Relaxed point defects in Sb2CuNaLi4 (R3m)

Each is one defect in a periodic cell, named by the atoms that it adds and removes. Nearby atoms may have rearranged, and its site needn't be the most stable one. Unless it was free, the lattice is the bulk crystal's, which may come from another functional.

One Sb vacancy (Cu7Li28Na7Sb13, charge -3, atomic moments summing to 0.7 μB), loosely relaxed in r2SCAN:
55
Lattice="-2.3047 -6.6532 7.6348 -6.9142 -1.3306 -7.6348 4.6095 -5.3225 -7.6348" pbc="T T T"
Cu -2.373 -6.667 -12.52
Li 0.062 -5.292 -10.752
Li -4.64 -5.377 -10.661
Li -2.283 -9.27 -10.635
Na -2.285 -6.544 -9.579
Li -4.713 -7.913 -8.728
Li -0.022 -7.966 -8.558
Li -2.285 -4.006 -8.045
Sb 0.09 -5.313 -7.754
Sb -2.346 -9.278 -7.709
Sb -4.653 -5.326 -7.714
Li -4.705 -10.554 -6.738
Li 2.323 -6.58 -6.735
Li -4.577 -2.671 -6.668
Li -2.227 -6.506 -6.479
Li -4.525 -7.868 -5.972
Li -2.562 -11.835 -5.837
Li 0.047 -8.016 -5.733
Li -6.961 -3.964 -5.681
Li 2.274 -3.915 -5.702
Cu -0.084 -5.522 -4.984
Cu -4.595 -5.244 -5.037
Cu -2.316 -9.008 -4.9
Li -2.185 -3.861 -4.778
Sb -4.624 -10.689 -4.017
Sb 2.313 -6.669 -3.991
Sb -6.86 -6.578 -3.996
Li -2.312 -6.574 -4.021
Sb -4.68 -2.62 -3.988
Sb 0.175 -2.52 -3.971
Sb 0.057 -10.593 -3.949
Li -4.478 -7.933 -3.429
Li -0.21 -7.853 -3.168
Na -4.277 -5.207 -2.184
Na -0.366 -5.083 -2.211
Na -2.266 -1.594 -2.171
Na -6.727 -9.312 -2.046
Na -2.414 -9.302 -2.022
Na 2.282 -9.239 -2.022
Li 0.026 -10.684 -1.014
Li -6.815 -6.561 -1.036
Li 0.078 -2.58 -0.922
Li -2.295 -6.652 -0.754
Sb -0.021 -7.972 -0.071
Sb -9.171 -7.931 -0.036
Sb -4.62 -7.932 0.015
Sb -2.319 -3.933 0.055
Li -4.683 -5.287 0.921
Li -0.045 -5.313 0.899
Li -2.342 -9.328 0.962
Li -2.389 -6.675 2.039
Cu -4.959 -7.693 2.626
Cu 0.117 -7.876 2.651
Cu -2.247 -4.011 2.729
Li -2.228 -6.598 4.68

One Sb vacancy (Cu7Li28Na7Sb13, charge +1), loosely relaxed in r2SCAN:
55
Lattice="-2.3047 -6.6532 7.6348 -6.9142 -1.3306 -7.6348 4.6095 -5.3225 -7.6348" pbc="T T T"
Cu -2.392 -6.666 -12.549
Li -2.32 -9.266 -10.784
Li 0.004 -5.324 -10.763
Li -4.595 -5.355 -10.74
Na -2.289 -6.654 -9.527
Li -4.596 -7.999 -8.623
Li -0.001 -7.981 -8.564
Li -2.297 -4.004 -8.603
Sb -2.294 -9.281 -7.576
Sb -4.578 -5.368 -7.619
Sb -0.042 -5.321 -7.605
Li -4.544 -10.647 -6.731
Li 2.259 -6.568 -6.713
Li -4.696 -2.751 -6.743
Li -2.304 -6.643 -6.254
Li -2.326 -12.195 -5.866
Li -4.731 -8.003 -5.946
Li -2.34 -3.872 -5.909
Li 2.433 -3.829 -5.857
Li 0.102 -8.075 -5.838
Li -7.103 -3.916 -5.802
Cu -2.294 -9.669 -4.995
Cu -4.894 -5.161 -5.025
Cu 0.311 -5.14 -4.993
Sb -4.63 -10.653 -3.994
Sb 2.259 -6.695 -3.974
Sb -6.915 -6.598 -3.976
Sb -4.625 -2.681 -4.001
Sb 0.02 -10.644 -3.949
Sb 0.032 -2.66 -3.945
Li -4.501 -7.913 -3.234
Li -2.303 -4.089 -3.196
Li -0.103 -7.95 -3.147
Na -6.851 -9.299 -2.016
Na -2.316 -9.32 -1.992
Na 2.292 -9.3 -2.004
Na -4.614 -5.303 -2.017
Na 0.001 -5.323 -2.008
Na -2.306 -1.386 -1.996
Li 0.005 -10.658 -0.96
Li -6.905 -6.633 -0.956
Li 0.042 -2.668 -0.934
Li -2.307 -6.655 -0.773
Sb -2.323 -3.991 -0.054
Sb -4.608 -7.992 -0.036
Sb -0.005 -7.98 -0.044
Li -2.283 -9.306 0.945
Li -4.631 -5.369 0.941
Li -0.052 -5.268 0.928
Li -2.313 -6.672 1.939
Cu -4.583 -7.976 2.728
Cu 0.024 -7.92 2.69
Cu -2.316 -4.041 2.73
Li -2.272 -6.671 4.609
Sb -2.311 -6.655 7.618

One Sb vacancy (Cu7Li28Na7Sb13, charge -1), loosely relaxed in r2SCAN:
55
Lattice="-2.3047 -6.6532 7.6348 -6.9142 -1.3306 -7.6348 4.6095 -5.3225 -7.6348" pbc="T T T"
Cu -2.431 -6.665 -12.479
Li -2.317 -9.287 -10.767
Li 0.029 -5.367 -10.766
Li -4.546 -5.388 -10.678
Na -2.253 -6.692 -9.447
Li -4.556 -8.024 -8.626
Li 0.031 -8.028 -8.624
Li -2.259 -4.033 -8.634
Sb 0.008 -5.343 -7.654
Sb -6.902 -1.347 -7.65
Sb -2.292 -9.349 -7.646
Sb -4.546 -5.366 -7.602
Li -4.646 -10.657 -6.756
Li 2.257 -6.624 -6.744
Li -4.638 -2.687 -6.738
Li -4.632 -8.028 -5.955
Li 0.012 -8.092 -5.935
Li -2.268 -3.904 -5.924
Li -2.432 -11.934 -5.85
Li -7.064 -3.874 -5.791
Li 2.278 -3.988 -5.71
Li -2.36 -6.594 -5.474
Cu -4.886 -5.152 -5.045
Cu -2.402 -9.197 -4.867
Cu -0.105 -5.309 -4.862
Sb -4.623 -10.732 -3.998
Sb 0.062 -10.627 -3.989
Sb 2.246 -6.691 -3.995
Sb -6.866 -6.621 -3.994
Sb -4.575 -2.735 -3.997
Sb 0.13 -2.606 -3.947
Li -0.693 -7.633 -3.496
Li -4.298 -8.001 -3.367
Li -2.107 -4.184 -3.304
Na -6.767 -9.279 -2.078
Na 2.168 -9.229 -2.088
Na -4.535 -5.362 -2.091
Na -2.257 -1.417 -2.082
Na -2.246 -9.406 -1.98
Na 0.09 -5.339 -1.971
Li -6.911 -6.622 -1.004
Li 0.098 -2.656 -0.955
Li 0.027 -10.706 -0.919
Li -2.272 -6.673 -0.759
Sb -4.575 -8.02 -0.068
Sb 0.004 -7.98 -0.055
Sb -2.281 -4.016 -0.085
Li -4.613 -5.39 0.898
Li -0.023 -5.285 0.946
Li -2.257 -9.317 0.951
Li -2.308 -6.7 2.023
Cu -4.761 -7.838 2.638
Cu 0.056 -7.986 2.66
Cu -2.287 -4.022 2.675
Li -2.248 -6.638 4.674

One Sb vacancy (Cu7Li28Na7Sb13, charge -2, atomic moments summing to 0.3 μB), loosely relaxed in r2SCAN:
55
Lattice="-2.3047 -6.6532 7.6348 -6.9142 -1.3306 -7.6348 4.6095 -5.3225 -7.6348" pbc="T T T"
Cu -2.39 -6.693 -12.531
Li -2.264 -9.373 -10.72
Li 0.107 -5.279 -10.709
Li -4.557 -5.449 -10.623
Na -2.187 -6.725 -9.604
Li -2.1 -3.978 -8.681
Li -4.528 -8.016 -8.567
Li 0.072 -8.031 -8.372
Sb 0.098 -5.303 -7.764
Sb -2.277 -9.416 -7.73
Sb -4.466 -5.384 -7.605
Sb -6.859 -1.398 -7.642
Li -4.616 -10.64 -6.709
Li 2.205 -6.697 -6.691
Li -4.615 -2.686 -6.683
Li -2.073 -6.796 -6.596
Li -2.384 -4.022 -5.861
Li -2.398 -11.931 -5.827
Li -4.664 -7.87 -5.805
Li -7.041 -3.908 -5.781
Li 2.268 -3.985 -5.663
Cu -2.559 -9.058 -5.007
Cu -0.273 -5.256 -5.016
Cu -4.824 -5.142 -5.004
Li -0.062 -8.031 -4.902
Li -2.355 -6.611 -4.083
Sb -4.583 -10.773 -3.987
Sb 0.196 -10.751 -3.963
Sb -6.8 -6.665 -3.991
Sb 2.365 -6.733 -3.992
Sb -4.559 -2.733 -3.961
Sb 0.182 -2.666 -3.939
Li -4.432 -8.114 -3.158
Li -2.102 -4.023 -3.179
Na -1.875 -9.109 -2.246
Na -0.026 -5.715 -2.208
Na 2.177 -9.22 -2.079
Na -6.779 -9.396 -1.981
Na -4.504 -5.358 -2.024
Na -2.203 -1.391 -2.03
Li -6.884 -6.677 -1.011
Li 0.126 -2.806 -0.991
Li 0.095 -10.701 -0.896
Li -2.302 -6.669 -0.711
Sb -2.209 -4.012 -0.062
Sb -4.582 -8.025 -0.015
Sb 0.037 -7.998 0.053
Li -2.296 -9.366 0.907
Li 0.01 -5.304 0.893
Li -4.557 -5.288 0.964
Li -2.271 -6.79 2.049
Cu 0.111 -7.996 2.742
Cu -4.787 -7.898 2.662
Cu -2.203 -4.095 2.665
Li -2.141 -6.686 4.692

One Sb vacancy (Cu7Li28Na7Sb13, charge -4, atomic moments summing to 0.3 μB), relaxed in r2SCAN:
55
Lattice="-2.3047 -6.6532 7.6348 -6.9142 -1.3306 -7.6348 4.6095 -5.3225 -7.6348" pbc="T T T"
Cu -2.304 -6.62 -12.522
Li -0.012 -5.3 -10.68
Li -2.298 -9.295 -10.585
Na -2.357 -6.591 -9.577
Li -4.771 -7.893 -8.728
Li -0.065 -7.962 -8.575
Li -2.319 -3.996 -8.294
Sb -4.711 -5.296 -7.76
Sb -4.589 -13.239 -7.662
Sb -2.369 -9.281 -7.703
Sb 0.061 -5.31 -7.747
Li -4.685 -10.597 -6.673
Li 2.337 -6.572 -6.722
Li -4.553 -2.685 -6.659
Li -2.204 -6.493 -6.404
Li -4.419 -7.917 -5.972
Li 0.14 -8.025 -5.776
Li -2.398 -11.899 -5.706
Li 2.219 -3.911 -5.686
Li -6.876 -3.97 -5.599
Cu -0.079 -5.624 -4.975
Cu -4.444 -5.451 -5.006
Cu -2.096 -8.976 -4.937
Li -2.261 -3.948 -4.796
Sb -0.015 -10.641 -3.966
Sb -6.953 -6.574 -3.973
Li -2.308 -6.61 -4.022
Sb 2.351 -6.648 -3.983
Sb -4.712 -2.587 -3.965
Sb 0.065 -2.463 -4.008
Sb -4.701 -10.67 -3.943
Li -4.507 -7.861 -3.468
Li -0.178 -7.831 -3.262
Li 2.179 -4.007 -3.015
Na -4.28 -5.19 -2.232
Na -0.437 -5.059 -2.247
Na -2.328 -1.593 -2.167
Na -2.39 -9.257 -2.095
Na -6.831 -9.245 -2.054
Na 2.224 -9.235 -2.007
Li -0.014 -10.694 -1.007
Li -6.859 -6.541 -1.012
Li 0.017 -2.568 -0.882
Li -2.316 -6.654 -0.756
Sb -4.654 -7.926 -0.06
Sb -0.035 -7.978 -0.037
Sb -2.347 -3.936 0.074
Li -2.432 -9.305 0.932
Li -4.677 -5.309 0.912
Li 0.007 -5.29 0.906
Li -2.207 -6.57 2.029
Cu -4.492 -7.795 2.611
Cu 0.149 -7.867 2.674
Cu -2.238 -3.971 2.768
Li -2.347 -6.56 4.66

One Sb vacancy (Cu7Li28Na7Sb13, charge +2, atomic moments summing to 0.3 μB), loosely relaxed in r2SCAN:
55
Lattice="-2.3047 -6.6532 7.6348 -6.9142 -1.3306 -7.6348 4.6095 -5.3225 -7.6348" pbc="T T T"
Cu -2.347 -6.665 -12.56
Li -2.327 -9.261 -10.814
Li -4.606 -5.354 -10.746
Li -0.009 -5.313 -10.742
Na -2.303 -6.653 -9.57
Li -4.608 -7.989 -8.605
Li -0.001 -7.969 -8.584
Li -2.305 -3.996 -8.606
Sb -2.288 -9.272 -7.575
Sb -4.581 -5.369 -7.602
Sb -0.042 -5.312 -7.627
Li -4.519 -10.641 -6.727
Li 2.247 -6.547 -6.733
Li -4.702 -2.764 -6.727
Li -2.28 -6.629 -6.481
Li -2.28 -12.254 -5.863
Li 0.121 -8.087 -5.855
Li -4.693 -7.988 -5.895
Li -2.308 -3.858 -5.906
Li 2.482 -3.805 -5.868
Li -7.167 -3.908 -5.846
Cu -4.981 -5.098 -5.051
Cu 0.386 -5.096 -5.052
Cu -2.291 -9.779 -5.037
Sb 0.019 -10.668 -3.964
Sb -4.624 -10.628 -3.989
Sb 2.246 -6.68 -3.992
Sb -6.911 -6.603 -3.972
Sb -4.63 -2.662 -3.991
Sb 0.014 -2.676 -3.955
Li 0.048 -8.058 -3.052
Li -4.698 -7.995 -3.069
Li -2.334 -3.932 -3.109
Na -6.916 -9.341 -1.976
Na -2.319 -9.31 -2.011
Na 2.343 -9.321 -1.973
Na -4.63 -5.29 -2.024
Na -0.027 -5.345 -2.044
Na -2.303 -1.322 -1.975
Li 0.006 -10.643 -0.961
Li -6.895 -6.646 -0.937
Li 0.014 -2.687 -0.936
Li -2.313 -6.658 -0.709
Sb 0.001 -7.983 -0.052
Sb -2.322 -3.99 -0.061
Sb -4.618 -7.999 -0.038
Li -2.272 -9.307 0.924
Li -4.627 -5.374 0.926
Li -0.044 -5.291 0.916
Li -2.319 -6.679 1.966
Cu -4.563 -7.997 2.74
Cu 0.059 -7.894 2.7
Cu -2.321 -4.045 2.742
Li -2.282 -6.669 4.622
Sb -2.312 -6.656 7.622

One Cu vacancy (Cu6Li28Na7Sb14, charge -1), relaxed in r2SCAN:
55
Lattice="-2.3047 -6.6532 7.6348 -6.9142 -1.3306 -7.6348 4.6095 -5.3225 -7.6348" pbc="T T T"
Li -2.33 -9.379 -10.666
Li -4.672 -5.278 -10.666
Li 0.052 -5.298 -10.676
Na -2.305 -6.66 -10.005
Li -4.584 -7.973 -8.619
Li -0.021 -7.988 -8.626
Li -2.295 -4.03 -8.624
Sb -2.321 -9.316 -7.707
Sb -4.61 -5.328 -7.707
Sb -0.01 -5.348 -7.71
Li -2.319 -6.663 -6.822
Li -4.624 -10.586 -6.741
Li 2.244 -6.678 -6.736
Li -4.546 -2.712 -6.741
Li -4.611 -7.979 -5.758
Li 0.012 -8.007 -5.772
Li -2.269 -4.017 -5.751
Li -2.658 -12.197 -5.651
Li 2.578 -4.124 -5.666
Li -6.889 -3.629 -5.664
Cu -2.232 -9.344 -4.982
Cu -4.58 -5.331 -4.971
Cu 0.068 -5.289 -4.973
Sb 0.002 -10.665 -3.984
Sb -4.618 -10.568 -3.975
Sb -6.919 -6.656 -3.982
Sb -2.298 -6.661 -4.036
Sb 2.246 -6.68 -3.977
Sb -4.529 -2.732 -3.976
Sb 0.004 -2.662 -3.986
Li -4.615 -7.951 -3.077
Li -0.029 -7.992 -3.084
Li -2.285 -4.024 -3.079
Na -6.91 -9.283 -2.016
Na -2.314 -9.3 -2.022
Na 2.262 -9.334 -2.023
Na -4.585 -5.331 -2.013
Na -0.01 -5.343 -2.011
Na -2.277 -1.367 -2.024
Li 0 -10.662 -0.916
Li -6.911 -6.659 -0.904
Li -2.294 -6.664 -0.929
Li 0.008 -2.67 -0.903
Sb -4.594 -8.016 -0.051
Sb -0.001 -7.973 -0.036
Sb -2.342 -4.007 -0.033
Li -2.247 -9.356 0.927
Li -4.731 -5.388 0.941
Li -0.018 -5.239 0.94
Li -2.33 -6.632 1.884
Cu -4.596 -7.979 2.673
Cu -0.001 -7.981 2.682
Cu -2.167 -3.944 2.669
Li -2.314 -6.658 4.599
Sb -2.311 -6.665 7.593

One interstitial Sb atom (Cu7Li28Na7Sb15, charge +1), loosely relaxed in r2SCAN:
57
Lattice="-2.3047 -6.6532 7.6348 -6.9142 -1.3306 -7.6348 4.6095 -5.3225 -7.6348" pbc="T T T"
Cu -2.667 -6.435 -12.786
Sb -0.059 -6.124 -11.985
Li -4.612 -5.389 -10.711
Na -2.188 -6.733 -9.738
Li 0.007 -8.149 -8.568
Li -4.529 -8.049 -8.607
Li -2.314 -4.054 -8.449
Sb -4.62 -5.426 -7.771
Sb -2.321 -9.409 -7.641
Sb -0.021 -5.379 -7.494
Li -2.39 -6.728 -6.753
Li -4.721 -10.792 -6.679
Li 2.314 -6.684 -6.715
Li -4.585 -2.756 -6.569
Li -4.555 -8.284 -5.843
Li -0.035 -7.993 -5.826
Li -6.901 -4.088 -5.785
Li 1.989 -3.956 -5.764
Li -2.26 -4.141 -5.586
Cu -4.657 -5.762 -5.107
Cu -2.197 -9.491 -4.83
Cu -0.032 -5.412 -4.802
Sb -7.036 -6.85 -4.014
Sb -2.338 -6.754 -3.999
Sb 2.314 -6.657 -3.964
Sb -4.674 -10.643 -3.921
Sb 0.123 -10.639 -3.909
Sb -0.043 -2.779 -3.946
Sb -4.439 -3.522 -3.839
Li 0.013 -8.004 -3.184
Li -4.65 -7.982 -3.124
Li -6.998 -4.222 -3.024
Li -2.123 -4.205 -2.788
Li -2.315 -11.322 -2.384
Na -2.46 -1.414 -2.107
Na -6.914 -9.447 -1.953
Na 2.226 -9.367 -1.95
Na -2.31 -8.976 -1.89
Na 0.106 -5.463 -1.932
Na -4.589 -5.539 -1.806
Li -6.981 -6.768 -1.322
Li -0.033 -2.744 -0.97
Li -0.006 -10.715 -0.869
Li -2.257 -6.613 -0.795
Sb -4.656 -8.025 -0.063
Sb -0.002 -0.121 -0.125
Sb 0.007 -8.042 -0.007
Sb -2.281 -4.018 0.062
Li -6.913 -6.656 0.936
Li 0.095 -5.392 0.925
Li -2.41 -9.264 0.965
Li -4.586 -5.348 1.019
Li -2.156 -6.453 1.905
Cu -4.225 -7.791 2.557
Cu -0.092 -8.025 2.721
Cu -2.289 -3.876 2.744
Li -2.36 -6.824 4.607

One interstitial Sb atom (Cu7Li28Na7Sb15, charge +3), loosely relaxed in r2SCAN:
57
Lattice="-2.3047 -6.6532 7.6348 -6.9142 -1.3306 -7.6348 4.6095 -5.3225 -7.6348" pbc="T T T"
Cu -1.852 -6.494 -12.625
Li 0.001 -5.339 -10.865
Li -2.258 -9.311 -10.612
Li -4.727 -5.392 -10.557
Na -2.311 -6.67 -9.688
Li 0.007 -8.07 -8.611
Li -2.337 -4.001 -8.559
Li -4.618 -8.005 -8.54
Sb 0.017 -5.424 -7.752
Sb -2.302 -9.335 -7.669
Sb -4.58 -5.338 -7.671
Li 2.165 -7.062 -6.844
Li -2.154 -6.548 -6.793
Li -4.61 -10.592 -6.7
Li -4.602 -2.701 -6.7
Li -4.002 -7.772 -5.991
Li -2.122 -11.865 -5.914
Li -0.124 -8.128 -5.756
Sb 2.452 -4.643 -5.767
Li -6.904 -3.977 -5.687
Li -2.446 -3.97 -5.68
Cu -6.04 -8.546 -5.179
Cu -0.167 -5.379 -5.003
Cu -2.218 -9.362 -4.859
Cu -4.622 -5.325 -4.948
Sb -0.018 -10.68 -3.995
Sb -4.587 -10.597 -3.971
Sb -2.315 -6.719 -4.031
Sb -4.612 -2.696 -3.968
Sb 2.224 -6.887 -3.937
Sb -6.986 -6.568 -3.923
Sb -0.26 -2.795 -3.867
Li -4.62 -7.93 -3.085
Li -0.132 -8.078 -3.045
Li -2.428 -4.105 -2.983
Na -6.931 -9.328 -2.095
Na -2.358 -1.358 -2.065
Na -2.352 -9.389 -1.973
Na 2.269 -9.405 -1.993
Na -4.646 -5.366 -1.985
Na -0.081 -5.432 -2.014
Li -2.364 -6.742 -1.013
Li -6.9 -6.637 -0.981
Li -0.02 -10.649 -0.94
Li -0.042 -2.792 -0.925
Sb -4.671 -8.023 -0.054
Sb -2.305 -4.157 -0.076
Sb -0.032 -7.981 -0.017
Sb -0.013 -0.106 -0.009
Li -2.471 -9.427 0.94
Li -4.563 -5.369 0.897
Li 0.062 -5.263 0.917
Li -2.234 -6.68 1.693
Li -0.406 -8.938 2.554
Cu -4.583 -7.946 2.629
Cu -2.332 -4.089 2.613
Li -2.377 -6.717 4.365

One interstitial Sb atom (Cu7Li28Na7Sb15, charge -1), loosely relaxed in r2SCAN:
57
Lattice="-2.3047 -6.6532 7.6348 -6.9142 -1.3306 -7.6348 4.6095 -5.3225 -7.6348" pbc="T T T"
Cu -2.236 -7.531 -12.101
Li -2.302 -9.467 -10.545
Na -2.282 -6.539 -9.542
Li -4.548 -8.018 -8.544
Li 0.049 -7.986 -8.534
Li -2.339 -3.909 -8.478
Sb -2.254 -9.293 -7.702
Sb 0.021 -5.329 -7.678
Sb -4.565 -5.382 -7.544
Li -2.226 -6.688 -6.674
Li -4.847 -2.532 -6.654
Li 2.506 -6.355 -6.633
Li -4.632 -9.878 -6.498
Li -2.008 -11.561 -6.198
Sb -4.644 -12.306 -6.039
Li 0.219 -7.827 -5.768
Li -7.095 -4.389 -5.776
Li -2.482 -4.064 -5.661
Li -4.509 -7.645 -5.436
Cu -0.009 -5.207 -5.072
Cu -2.134 -9.138 -4.968
Cu -4.694 -5.277 -4.832
Sb 0.044 -2.764 -4.079
Sb -0.107 -10.738 -4.02
Sb -6.937 -6.65 -4.009
Sb 2.288 -6.977 -3.894
Sb -2.243 -6.646 -3.944
Li 2.617 -4.192 -3.882
Li -2.626 -12.123 -3.836
Sb -4.493 -2.864 -3.824
Sb -4.594 -10.176 -3.746
Li -0.054 -8.156 -3.053
Li -2.18 -4.095 -2.951
Li -4.67 -7.77 -2.795
Na 0.245 -5.42 -2.162
Na -6.948 -9.631 -2.105
Na -2.474 -1.382 -2.133
Na -2.277 -9.441 -2.013
Na 2.261 -9.449 -1.874
Na -4.562 -5.281 -1.868
Li -6.999 -6.828 -1.112
Li -2.265 -6.639 -1.053
Li 0.048 -10.786 -1.035
Li 0.018 -2.986 -1.016
Sb -0.031 -0.452 -0.849
Sb -0.098 -7.996 -0.112
Sb -4.702 -7.909 0
Sb -2.263 -4.033 0.016
Li -2.596 -9.337 0.86
Li 0.039 -5.462 0.871
Li -4.482 -5.165 0.957
Li -0.357 -10.156 1.486
Li -2.322 -6.742 1.616
Cu -4.662 -7.979 2.636
Cu 0.094 -7.783 2.666
Cu -2.397 -4.254 2.764
Li -2.334 -6.706 4.183

One interstitial Sb atom (Cu7Li28Na7Sb15, charge -3), loosely relaxed in r2SCAN:
57
Lattice="-2.3047 -6.6532 7.6348 -6.9142 -1.3306 -7.6348 4.6095 -5.3225 -7.6348" pbc="T T T"
Cu -2.279 -6.207 -12.561
Li -4.596 -5.302 -10.815
Li -2.715 -9.642 -10.491
Na -2.309 -6.672 -9.788
Li -4.625 -8.011 -8.703
Li -0.054 -8.005 -8.65
Li -2.288 -3.981 -8.626
Sb -4.503 -5.404 -8.105
Sb -2.3 -9.455 -7.702
Sb 0.005 -5.236 -7.67
Sb 4.511 -5.418 -7.551
Li -2.092 -6.779 -6.944
Li -4.664 -10.766 -6.661
Li 2.112 -6.589 -6.675
Li -4.549 -2.983 -6.504
Li -6.457 -6.491 -6.301
Li -4.155 -8.308 -6.062
Li -1.928 -4.073 -5.984
Li -2.179 -11.911 -5.758
Li 2.197 -3.9 -5.771
Li 0.1 -8.088 -5.672
Cu -3.821 -5.848 -5.695
Li -7.304 -3.468 -5.618
Cu -6.499 -8.972 -5.112
Cu 0.15 -5.429 -4.917
Cu -2.078 -9.429 -4.84
Sb -5.339 -4.593 -4.356
Sb -2.062 -6.85 -4.148
Sb -4.599 -10.395 -3.979
Sb 0.045 -10.645 -3.887
Li -4.82 -7.407 -3.857
Sb 2.297 -6.62 -3.922
Sb -0.157 -2.86 -3.907
Sb -4.579 -1.837 -3.859
Sb -7.469 -6.946 -3.651
Li -2.713 -4.115 -3.571
Li 0.081 -8.007 -3.034
Li -2.334 -11.446 -2.862
Na -6.854 -9.353 -2.046
Na -2.502 -8.948 -1.985
Na -0.164 -5.294 -1.983
Na -2.393 -1.498 -1.893
Na 2.12 -9.522 -1.82
Na -4.584 -5.538 -1.711
Li -0.106 -10.668 -0.946
Li -7.019 -6.826 -0.88
Li 0.033 -2.742 -0.786
Li -2.269 -6.604 -0.583
Sb -0.001 -7.997 -0.047
Sb -4.651 -8.02 0.082
Sb -2.347 -3.97 0.113
Li -2.286 -9.173 1.006
Li -4.574 -5.369 1.066
Li -2.265 -6.566 2.159
Cu -4.448 -7.924 2.757
Cu -2.342 -3.902 2.886
Li -2.591 -6.998 4.826

One interstitial Sb atom (Cu7Li28Na7Sb15, charge +2, atomic moments summing to 0.5 μB), loosely relaxed in r2SCAN:
57
Lattice="-2.3047 -6.6532 7.6348 -6.9142 -1.3306 -7.6348 4.6095 -5.3225 -7.6348" pbc="T T T"
Cu -1.841 -6.445 -12.725
Li -0.006 -5.337 -10.899
Li -2.237 -9.34 -10.581
Li -4.734 -5.408 -10.599
Na -2.326 -6.689 -9.737
Li -0.011 -8.076 -8.595
Li -2.349 -4.009 -8.583
Li -4.615 -8.022 -8.525
Sb -4.589 -5.352 -7.683
Sb -0.03 -5.43 -7.742
Sb -2.301 -9.353 -7.649
Li 2.314 -7.054 -6.898
Li -2.214 -6.552 -6.786
Li -4.629 -2.662 -6.772
Li -4.65 -10.681 -6.698
Li -2.121 -11.817 -5.95
Li -4.041 -7.838 -5.943
Li -0.068 -8.024 -5.752
Sb 2.32 -4.819 -5.691
Li -6.85 -3.967 -5.666
Li -2.536 -3.846 -5.742
Cu -6.112 -8.599 -5.174
Cu -0.369 -5.15 -5.037
Cu -2.164 -9.321 -4.851
Cu -4.605 -5.323 -4.947
Sb -0.025 -10.673 -3.976
Sb -4.562 -10.59 -3.982
Sb -2.324 -6.685 -4.013
Sb -4.646 -2.686 -3.997
Sb -6.949 -6.562 -3.948
Sb -0.285 -2.692 -3.869
Sb 2.253 -6.986 -3.842
Li -4.602 -7.939 -3.107
Li -0.136 -8.088 -3.034
Li -2.426 -4.063 -3.031
Na -6.917 -9.337 -2.133
Na -2.382 -1.33 -2.053
Na -2.338 -9.396 -1.967
Na 2.287 -9.42 -1.956
Na -4.616 -5.374 -1.978
Na -0.074 -5.431 -2.037
Li -6.873 -6.681 -1.003
Li -2.336 -6.744 -0.966
Li -0.028 -2.77 -0.95
Li 0.005 -10.678 -0.838
Sb -2.315 -4.151 -0.084
Sb 0.068 -0.102 -0.124
Sb -4.631 -8.024 -0.045
Sb -0.025 -8 -0.001
Li -2.457 -9.438 0.939
Li -4.537 -5.356 0.927
Li 0.052 -5.272 0.91
Li -2.205 -6.751 1.789
Li -0.354 -9.106 2.534
Cu -2.308 -4.103 2.611
Cu -4.628 -7.887 2.657
Li -2.361 -6.667 4.483

One interstitial Sb atom (Cu7Li28Na7Sb15, charge -2, atomic moments summing to 0.4 μB), loosely relaxed in r2SCAN:
57
Lattice="-2.3047 -6.6532 7.6348 -6.9142 -1.3306 -7.6348 4.6095 -5.3225 -7.6348" pbc="T T T"
Cu -2.124 -7.794 -12.389
Li -0.341 -5.509 -11.52
Li -2.259 -9.423 -10.572
Na -2.224 -6.585 -9.682
Li 0.076 -8.039 -8.553
Li -4.505 -8.036 -8.512
Li -2.289 -3.944 -8.447
Sb -2.197 -9.345 -7.753
Sb 0.078 -5.365 -7.696
Sb -4.444 -5.43 -7.58
Li -2.117 -6.787 -6.708
Li -4.908 -2.554 -6.657
Li 2.588 -6.223 -6.586
Li -4.555 -9.783 -6.387
Li -1.991 -11.621 -6.231
Sb -4.634 -12.308 -6.028
Li 0.285 -7.793 -5.735
Li -2.696 -4.313 -5.562
Li -4.471 -7.2 -5.342
Cu -5.5 -4.667 -5.275
Cu -0.034 -5.185 -5.07
Cu -2.109 -9.175 -4.999
Sb 0.079 -2.733 -4.066
Sb -0.183 -10.822 -3.996
Sb -6.965 -6.58 -4.032
Sb -2.1 -6.734 -3.92
Li 2.633 -4.208 -3.917
Sb 2.3 -6.965 -3.846
Sb -4.353 -2.837 -3.805
Sb -4.604 -10.211 -3.709
Li 0.008 -8.207 -3.017
Li -2.058 -4.109 -2.969
Li -4.702 -7.85 -2.775
Na -6.983 -9.711 -2.089
Na -4.507 -5.327 -2.081
Na 0.304 -5.347 -2.128
Na -2.388 -1.427 -2.083
Na -2.27 -9.435 -2.003
Na 2.32 -9.395 -1.805
Li -6.92 -6.81 -1.167
Li 0.055 -10.767 -1.068
Li -2.229 -6.674 -1.073
Li 0.069 -2.902 -0.518
Sb -0.052 -7.975 -0.088
Sb -4.679 -7.923 -0.025
Sb -2.291 -4.098 -0.024
Li -2.666 -9.419 0.905
Li 0.087 -5.389 0.875
Li -4.491 -5.194 0.933
Li -0.346 -10.105 1.486
Li -2.26 -6.767 1.578
Li -0.908 -3.123 2.007
Cu -4.554 -8.092 2.643
Cu 0.179 -7.725 2.698
Cu -2.642 -4.335 2.936
Li -2.355 -6.691 4.138
Sb -2.276 -6.989 6.739
